Relaxed structures from a DFT study of the reaction In(CH3)3(g) → In(CH3)2* + CH3* (dissociative adsorption; In(CH3)2 goes to the P atom and CH3 to the In atom) at the two atoms of one dimer (bare In and bare P) on clean InP(001)-2×4 with mixed dimers

They can include metastable forms and reference structures, such as a clean host or a free molecule. Learned potentials proposed many of the starting structures, and made any amorphous part.

A slab (C3H33In51P50), relaxed in r2SCAN+rVV10 with the first 56 atoms held:
137
Lattice="16.6476 0 0 0 16.6476 0 0 0 27.5" pbc="T T F"
H 0.994 0 6
H 3.168 0 6
H 7.33 0 6
H 9.317 0 6
H 11.492 0 6
H 15.654 0 6
H 3.168 4.162 6
H 5.155 4.162 6
H 7.33 4.162 6
H 11.492 4.162 6
H 13.479 4.162 6
H 15.654 4.162 6
H 0.994 8.324 6
H 3.168 8.324 6
H 7.33 8.324 6
H 9.317 8.324 6
H 11.492 8.324 6
H 15.654 8.324 6
H 3.168 12.486 6
H 5.155 12.486 6
H 7.33 12.486 6
H 11.492 12.486 6
H 13.479 12.486 6
H 15.654 12.486 6
P 2.081 0 6.929
P 6.243 0 6.929
P 10.405 0 6.929
P 14.567 0 6.929
P 2.081 4.162 6.929
P 6.243 4.162 6.929
P 10.405 4.162 6.929
P 14.567 4.162 6.929
P 2.081 8.324 6.929
P 6.243 8.324 6.929
P 10.405 8.324 6.929
P 14.567 8.324 6.929
P 2.081 12.486 6.929
P 6.243 12.486 6.929
P 10.405 12.486 6.929
P 14.567 12.486 6.929
In 2.081 2.081 8.4
In 6.243 2.081 8.4
In 10.405 2.081 8.4
In 14.567 2.081 8.4
In 2.081 6.243 8.4
In 6.243 6.243 8.4
In 10.405 6.243 8.4
In 14.567 6.243 8.4
In 2.081 10.405 8.4
In 6.243 10.405 8.4
In 10.405 10.405 8.4
In 14.567 10.405 8.4
In 2.081 14.567 8.4
In 6.243 14.567 8.4
In 10.405 14.567 8.4
In 14.567 14.567 8.4
P 4.172 2.067 9.846
P 12.516 2.077 9.842
P 8.343 6.192 9.835
P 4.172 10.388 9.85
P 12.514 10.39 9.848
P 8.342 14.525 9.831
P 0.023 2.112 9.926
P 8.343 2.15 9.87
P 0.022 6.201 9.944
P 4.173 6.236 9.862
P 12.513 6.256 9.865
P 0.022 10.437 9.925
P 8.344 10.469 9.868
P 0.023 14.531 9.944
P 4.171 14.578 9.855
P 12.517 14.588 9.858
In 8.378 8.313 11.234
In 8.374 16.642 11.242
In 4.22 0.009 11.306
In 12.653 0.024 11.302
In 4.217 4.136 11.337
In 12.499 4.15 11.329
In 4.223 8.319 11.3
In 12.628 8.334 11.314
In 4.207 12.478 11.319
In 12.511 12.481 11.309
In 0.058 0.008 11.423
In 8.408 4.198 11.408
In 0.044 8.328 11.41
In 8.41 12.525 11.391
In 0.089 4.143 11.503
In 0.097 12.473 11.497
P 10.5 16.604 12.638
P 6.322 8.228 12.703
P 10.477 8.268 12.673
P 6.312 16.568 12.709
P 6.309 12.541 12.818
P 2.185 0.047 12.936
P 14.556 4.096 12.947
P 6.316 4.184 12.858
P 10.452 4.203 12.899
P 2.169 8.367 12.922
P 14.565 12.437 12.934
P 10.462 12.555 12.863
P 14.633 0.059 12.986
P 2.205 4.087 13.006
P 14.624 8.371 12.989
P 2.207 12.439 13.002
In 13.569 6.24 13.948
In 3.197 6.255 13.936
In 13.564 14.582 13.939
In 3.244 14.591 13.962
In 3.451 2.032 14.142
In 13.335 2.058 14.14
In 6.39 10.345 14.126
In 3.42 10.371 14.088
In 13.375 10.4 14.104
In 6.492 1.989 14.195
In 10.292 1.983 14.187
In 10.382 10.354 14.154
In 6.006 6.259 14.443
In 10.751 6.309 14.437
In 6.069 14.589 14.449
In 10.746 14.661 14.4
In 8.367 7.383 15.508
In 8.409 15.693 15.568
P 8.374 9.962 15.713
P 8.396 1.619 15.872
H 5.207 11.998 16.717
H 9.057 13.316 16.864
H 5.002 10.366 17.387
C 5.417 11.358 17.579
H 7.66 14.023 17.738
C 8.483 13.303 17.791
In 7.574 11.295 17.998
H 4.9 11.783 18.443
H 9.144 13.56 18.62
H 7.911 8.934 19.374
H 9.443 9.824 19.395
C 8.362 9.921 19.495
H 8.141 10.275 20.503

A slab (C3H33In51P50), relaxed in r2SCAN+rVV10 with the first 56 atoms held:
137
Lattice="16.6476 0 0 0 16.6476 0 0 0 27.5" pbc="T T F"
H 0.994 0 6
H 3.168 0 6
H 7.33 0 6
H 9.317 0 6
H 11.492 0 6
H 15.654 0 6
H 3.168 4.162 6
H 5.155 4.162 6
H 7.33 4.162 6
H 11.492 4.162 6
H 13.479 4.162 6
H 15.654 4.162 6
H 0.994 8.324 6
H 3.168 8.324 6
H 7.33 8.324 6
H 9.317 8.324 6
H 11.492 8.324 6
H 15.654 8.324 6
H 3.168 12.486 6
H 5.155 12.486 6
H 7.33 12.486 6
H 11.492 12.486 6
H 13.479 12.486 6
H 15.654 12.486 6
P 2.081 0 6.929
P 6.243 0 6.929
P 10.405 0 6.929
P 14.567 0 6.929
P 2.081 4.162 6.929
P 6.243 4.162 6.929
P 10.405 4.162 6.929
P 14.567 4.162 6.929
P 2.081 8.324 6.929
P 6.243 8.324 6.929
P 10.405 8.324 6.929
P 14.567 8.324 6.929
P 2.081 12.486 6.929
P 6.243 12.486 6.929
P 10.405 12.486 6.929
P 14.567 12.486 6.929
In 2.081 2.081 8.4
In 6.243 2.081 8.4
In 10.405 2.081 8.4
In 14.567 2.081 8.4
In 2.081 6.243 8.4
In 6.243 6.243 8.4
In 10.405 6.243 8.4
In 14.567 6.243 8.4
In 2.081 10.405 8.4
In 6.243 10.405 8.4
In 10.405 10.405 8.4
In 14.567 10.405 8.4
In 2.081 14.567 8.4
In 6.243 14.567 8.4
In 10.405 14.567 8.4
In 14.567 14.567 8.4
P 4.171 2.076 9.844
P 12.515 2.072 9.844
P 8.342 6.193 9.838
P 4.172 10.388 9.848
P 12.515 10.386 9.847
P 8.342 14.525 9.83
P 0.022 2.113 9.926
P 8.343 2.152 9.868
P 0.023 6.203 9.947
P 4.175 6.241 9.865
P 12.514 6.247 9.865
P 0.023 10.437 9.925
P 8.343 10.467 9.865
P 0.023 14.532 9.944
P 4.17 14.58 9.856
P 12.517 14.587 9.857
In 8.377 8.315 11.236
In 8.376 16.643 11.238
In 4.211 0.016 11.3
In 12.65 0.019 11.307
In 4.221 4.14 11.342
In 12.5 4.142 11.333
In 4.23 8.324 11.304
In 12.636 8.328 11.309
In 4.205 12.476 11.316
In 12.512 12.479 11.308
In 0.049 0.009 11.423
In 8.41 4.198 11.41
In 0.049 8.331 11.413
In 8.41 12.523 11.386
In 0.09 4.144 11.506
In 0.09 12.473 11.495
P 10.496 16.595 12.641
P 6.325 8.25 12.717
P 10.483 8.256 12.661
P 6.307 16.587 12.693
P 6.309 12.545 12.811
P 2.178 0.057 12.932
P 14.557 4.09 12.949
P 6.32 4.188 12.864
P 10.452 4.191 12.904
P 2.179 8.374 12.928
P 14.562 12.437 12.936
P 10.462 12.546 12.855
P 14.628 0.054 12.991
P 2.208 4.092 13.01
P 14.628 8.37 12.989
P 2.203 12.44 12.998
In 13.574 6.237 13.944
In 3.205 6.258 13.942
In 3.234 14.599 13.945
In 13.55 14.578 13.944
In 3.453 2.035 14.147
In 13.331 2.053 14.148
In 10.39 10.341 14.142
In 3.409 10.381 14.103
In 6.393 10.366 14.146
In 13.376 10.397 14.103
In 6.497 1.99 14.202
In 10.283 1.969 14.194
In 6.016 6.266 14.447
In 10.76 6.303 14.432
In 6.057 14.61 14.413
In 10.725 14.646 14.4
In 8.382 7.389 15.501
In 8.388 15.659 15.59
P 8.391 9.964 15.71
P 8.392 1.596 15.882
H 7.496 13.543 17.225
H 9.296 13.521 17.168
C 8.411 13.303 17.769
H 5.688 10.649 18.162
H 11.105 10.612 18.168
In 8.4 11.119 18.202
H 8.448 13.871 18.701
H 10.292 9.236 18.933
H 6.48 9.257 18.919
C 6.467 10.347 18.865
C 10.321 10.325 18.872
H 6.206 10.737 19.85
H 10.585 10.717 19.855

A slab (C3H33In51P50), relaxed in r2SCAN+rVV10 with the first 56 atoms held:
137
Lattice="16.6476 0 0 0 16.6476 0 0 0 27.5" pbc="T T F"
H 0.994 0 6
H 3.168 0 6
H 7.33 0 6
H 9.317 0 6
H 11.492 0 6
H 15.654 0 6
H 3.168 4.162 6
H 5.155 4.162 6
H 7.33 4.162 6
H 11.492 4.162 6
H 13.479 4.162 6
H 15.654 4.162 6
H 0.994 8.324 6
H 3.168 8.324 6
H 7.33 8.324 6
H 9.317 8.324 6
H 11.492 8.324 6
H 15.654 8.324 6
H 3.168 12.486 6
H 5.155 12.486 6
H 7.33 12.486 6
H 11.492 12.486 6
H 13.479 12.486 6
H 15.654 12.486 6
P 2.081 0 6.929
P 6.243 0 6.929
P 10.405 0 6.929
P 14.567 0 6.929
P 2.081 4.162 6.929
P 6.243 4.162 6.929
P 10.405 4.162 6.929
P 14.567 4.162 6.929
P 2.081 8.324 6.929
P 6.243 8.324 6.929
P 10.405 8.324 6.929
P 14.567 8.324 6.929
P 2.081 12.486 6.929
P 6.243 12.486 6.929
P 10.405 12.486 6.929
P 14.567 12.486 6.929
In 2.081 2.081 8.4
In 6.243 2.081 8.4
In 10.405 2.081 8.4
In 14.567 2.081 8.4
In 2.081 6.243 8.4
In 6.243 6.243 8.4
In 10.405 6.243 8.4
In 14.567 6.243 8.4
In 2.081 10.405 8.4
In 6.243 10.405 8.4
In 10.405 10.405 8.4
In 14.567 10.405 8.4
In 2.081 14.567 8.4
In 6.243 14.567 8.4
In 10.405 14.567 8.4
In 14.567 14.567 8.4
P 4.171 2.079 9.843
P 12.515 2.066 9.845
P 8.341 6.191 9.836
P 4.173 10.391 9.849
P 12.515 10.385 9.849
P 8.341 14.525 9.831
P 0.022 2.113 9.926
P 8.344 2.15 9.87
P 0.024 6.202 9.945
P 4.175 6.247 9.866
P 12.515 6.244 9.863
P 0.023 10.437 9.925
P 8.343 10.468 9.867
P 0.023 14.532 9.944
P 4.171 14.581 9.856
P 12.516 14.585 9.857
In 8.376 8.313 11.234
In 8.379 16.642 11.241
In 4.21 0.02 11.297
In 12.644 0.014 11.311
In 4.221 4.145 11.34
In 12.5 4.139 11.33
In 4.235 8.329 11.308
In 12.64 8.324 11.307
In 4.206 12.479 11.317
In 12.512 12.479 11.309
In 0.043 0.009 11.423
In 8.412 4.198 11.409
In 0.052 8.329 11.411
In 8.409 12.524 11.389
In 0.091 4.144 11.504
In 0.084 12.473 11.496
P 10.484 8.24 12.652
P 6.329 8.259 12.725
P 6.305 16.594 12.691
P 10.494 16.58 12.652
P 6.308 12.551 12.816
P 2.174 0.062 12.928
P 14.559 4.086 12.947
P 6.32 4.196 12.86
P 10.454 4.188 12.902
P 2.182 8.374 12.928
P 14.559 12.436 12.939
P 10.46 12.544 12.857
P 14.623 0.046 12.994
P 2.209 4.097 13.009
P 14.634 8.365 12.986
P 2.201 12.442 12.996
In 13.582 6.235 13.94
In 3.212 6.26 13.945
In 3.225 14.603 13.94
In 13.542 14.571 13.955
In 3.451 2.039 14.142
In 13.333 2.05 14.144
In 10.39 10.328 14.123
In 3.407 10.383 14.099
In 13.363 10.389 14.092
In 6.493 1.999 14.198
In 10.289 1.966 14.19
In 6.393 10.376 14.158
In 6.026 6.272 14.45
In 10.768 6.297 14.431
In 6.044 14.622 14.412
In 10.716 14.629 14.424
In 8.396 7.39 15.508
In 8.373 15.681 15.579
P 8.402 9.969 15.713
P 8.392 1.611 15.876
H 11.64 11.801 16.902
H 7.72 13.348 16.959
H 11.661 10.12 17.474
H 9.29 13.96 17.583
C 11.337 11.135 17.715
C 8.421 13.332 17.795
In 9.167 11.255 18.033
H 11.858 11.452 18.622
H 7.914 13.69 18.692
H 7.086 9.961 19.29
H 8.544 8.965 19.436
C 8.159 9.984 19.487
H 8.312 10.358 20.501
